Relaxed crystal structures

Au3SnP7 (P21/m), relaxed in r2SCAN+rVV10:
{"group": "P2_1/m", "cell": {"a": 6.305, "b": 11.006, "c": 6.427, "beta": 108.62}, "sites": [["Au", "2e", 0.0701, 0.25, 0.3151], ["Au", "4f", 0.315, 0.601, 0.688], ["Sn", "2e", 0.6894, 0.25, 0.9575], ["P", "2e", 0.2642, 0.25, 0.7132], ["P", "4f", 0.166, 0.0785, 0.8331], ["P", "4f", 0.2003, 0.5882, 0.2912], ["P", "4f", 0.281, 0.092, 0.1947]]}

Ba2GeP2 (P21/c), relaxed in r2SCAN+rVV10:
{"group": "P2_1/c", "cell": {"a": 8.561, "b": 9.54, "c": 7.494, "beta": 105.89}, "sites": [["Ba", "4e", 0.0074, 0.1425, 0.2612], ["Ba", "4e", 0.4804, 0.6629, 0.0994], ["Ge", "4e", 0.3569, 0.0298, 0.9736], ["P", "4e", 0.2365, 0.5989, 0.6581], ["P", "4e", 0.2449, 0.0964, 0.6725]]}

Sr3In2P4 (Pnnm), relaxed in r2SCAN+rVV10:
{"group": "Pnnm", "cell": {"a": 6.85, "b": 16.294, "c": 4.297}, "sites": [["Sr", "2a", 0, 0, 0], ["Sr", "4g", 0.2881, 0.1984, 0], ["In", "4g", 0.134, 0.4146, 0], ["P", "4g", 0.2388, 0.5676, 0], ["P", "4g", 0.2456, 0.8338, 0]]}
